Relaxed point defects in ThHf3N5 (Cmcm)

Each is one defect in a periodic cell, named by the atoms that it adds and removes. Nearby atoms may have rearranged, and its site needn't be the most stable one. Unless it was free, the lattice is the bulk crystal's, which may come from another functional.

One N vacancy (Hf30N49Th10), relaxed in r2SCAN:
89
Lattice="-8.0763 -5.3271 0 16.1526 0 0 0 0 13.5059" pbc="T T T"
Hf 0 -0.005 -0.001
Hf 3.229 -0.003 0.005
Hf 6.462 -0.008 -0.001
Hf 9.691 -0.008 -0.001
Hf 12.923 -0.003 0.005
N -3.231 -3.877 0.684
N 0 -3.877 0.684
N 3.231 -3.877 0.684
N 6.463 -3.878 0.677
N 9.69 -3.878 0.677
Hf -1.616 -2.52 1.477
Hf 1.616 -2.52 1.477
Hf 4.848 -2.518 1.469
Hf 8.076 -2.522 1.471
Hf 11.305 -2.518 1.469
N 0 -1.043 1.879
N 3.231 -1.048 1.879
N 6.462 -1.049 1.878
N 9.691 -1.049 1.878
N 12.922 -1.048 1.879
Th -6.46 -5.133 3.379
Th -3.229 -5.137 3.379
Th 0 -5.142 3.381
Th 3.229 -5.137 3.379
Th 6.46 -5.133 3.379
N -4.844 -3.368 3.375
N -1.613 -3.363 3.382
N 1.613 -3.363 3.382
N 4.844 -3.368 3.375
N 8.076 -3.362 3.381
N 0 -1.032 4.897
N 3.229 -1.046 4.878
N 6.456 -1.048 4.879
N 9.697 -1.048 4.879
N 12.923 -1.046 4.878
Hf -1.621 -2.52 5.296
Hf 1.621 -2.52 5.296
Hf 4.847 -2.518 5.281
Hf 8.076 -2.522 5.308
Hf 11.306 -2.518 5.281
N -3.231 -3.866 6.07
N 0 -3.869 6.061
N 3.231 -3.866 6.07
N 6.464 -3.879 6.073
N 9.689 -3.879 6.073
Hf -1.601 -5.318 6.75
Hf 1.601 -5.318 6.75
Hf 0 -0.005 6.723
Hf -4.851 -5.324 6.768
Hf 4.851 -5.324 6.768
N 4.848 -1.452 7.448
N 8.076 -1.462 7.44
N 11.304 -1.452 7.448
N -1.604 -1.438 7.446
N 1.604 -1.438 7.446
Hf -3.213 -2.811 8.217
Hf 0 -2.787 8.23
Hf 3.213 -2.811 8.217
Hf 6.383 -2.757 8.2
Hf 9.77 -2.757 8.2
N -4.833 -4.278 8.64
N -1.61 -4.274 8.632
N 1.61 -4.274 8.632
N 4.833 -4.278 8.64
N 0 -1.967 10.144
N 3.227 -1.957 10.139
N 6.465 -1.975 10.114
N 9.688 -1.975 10.114
N 12.925 -1.957 10.139
Th 1.633 -0.222 10.15
Th 4.847 -0.179 10.13
Th 8.076 -0.19 10.116
Th 11.306 -0.179 10.13
Th 14.52 -0.222 10.15
N -4.847 -4.285 11.627
N -1.615 -4.283 11.631
N 1.615 -4.283 11.631
N 4.847 -4.285 11.627
N 8.076 -4.301 11.592
Hf -3.234 -2.814 12.042
Hf 0 -2.821 12.049
Hf 3.234 -2.814 12.042
Hf 6.462 -2.817 12.026
Hf 9.69 -2.817 12.026
N -1.616 -1.452 12.822
N 1.616 -1.452 12.822
N 4.85 -1.457 12.824
N 8.076 -1.458 12.816
N 11.303 -1.457 12.824
